Relaxed crystal structures

YIrO4 (P21/c), relaxed in r2SCAN:
{"group": "P2_1/c", "cell": {"a": 7.524, "b": 5.334, "c": 7.335, "beta": 98.94}, "sites": [["Y", "4e", 0.1523, 0.2205, 0.392], ["Ir", "4e", 0.338, 0.7292, 0.1995], ["O", "4e", 0.1121, 0.5257, 0.1764], ["O", "4e", 0.1873, 0.0122, 0.1205], ["O", "4e", 0.3328, 0.6228, 0.9445], ["O", "4e", 0.4399, 0.0976, 0.8049]]}

Zn4V2O9 (P21), relaxed in r2SCAN:
{"group": "P2_1", "cell": {"a": 9.668, "b": 8.135, "c": 10.326, "beta": 117.27}, "sites": [["Zn", "2a", 0.0635, 0, 0.2366], ["Zn", "2a", 0.0664, 0.3882, 0.2273], ["Zn", "2a", 0.1936, 0.7517, 0.0823], ["Zn", "2a", 0.2518, 0.0068, 0.7402], ["Zn", "2a", 0.2607, 0.3816, 0.7376], ["Zn", "2a", 0.285, 0.7031, 0.3885], ["Zn", "2a", 0.3976, 0.4536, 0.2069], ["Zn", "2a", 0.4403, 0.0301, 0.2824], ["V", "2a", 0.0425, 0.7037, 0.5565], ["V", "2a", 0.144, 0.1748, 0.0035], ["V", "2a", 0.3598, 0.1894, 0.5202], ["V", "2a", 0.4678, 0.6776, 0.9696], ["O", "2a", 0.0115, 0.1824, 0.0794], ["O", "2a", 0.0581, 0.878, 0.6616], ["O", "2a", 0.0796, 0.5307, 0.6683], ["O", "2a", 0.0716, 0.3144, 0.8707], ["O", "2a", 0.131, 0.1964, 0.6013], ["O", "2a", 0.1377, 0.9768, 0.9455], ["O", "2a", 0.1848, 0.718, 0.5096], ["O", "2a", 0.1863, 0.1892, 0.3658], ["O", "2a", 0.2214, 0.5411, 0.2342], ["O", "2a", 0.2591, 0.8911, 0.2555], ["O", "2a", 0.3205, 0.2277, 0.1486], ["O", "2a", 0.3456, 0.195, 0.8852], ["O", "2a", 0.3461, 0.6294, 0.0454], ["O", "2a", 0.3825, 0.3713, 0.6076], ["O", "2a", 0.3972, 0.0253, 0.6404], ["O", "2a", 0.4154, 0.8555, 0.878], ["O", "2a", 0.4482, 0.5263, 0.8454], ["O", "2a", 0.4987, 0.1765, 0.4597]]}

Ni2V4O9 (P-3c1), relaxed in r2SCAN:
{"group": "P-3c1", "cell": {"a": 4.916, "c": 13.883}, "sites": [["Ni", "4d", "1/3", "2/3", 0.0168], ["V", "4d", "1/3", "2/3", 0.3214], ["V", "4c", 0, 0, 0.3528], ["O", "6f", 0.3101, 0, 0.25], ["O", "12g", 0.9784, 0.3246, 0.5878]]}

CaV3O5 (Cmcm), relaxed in r2SCAN:
{"group": "Cmcm", "cell": {"a": 3.029, "b": 9.848, "c": 12.587}, "sites": [["Ca", "4c", 0, 0.483, 0.25], ["V", "4a", 0, 0, 0], ["V", "8f", 0, 0.2648, 0.6082], ["O", "4c", 0, 0.8082, 0.25], ["O", "8f", 0, 0.0984, 0.1355], ["O", "8f", 0, 0.3661, 0.0479]]}
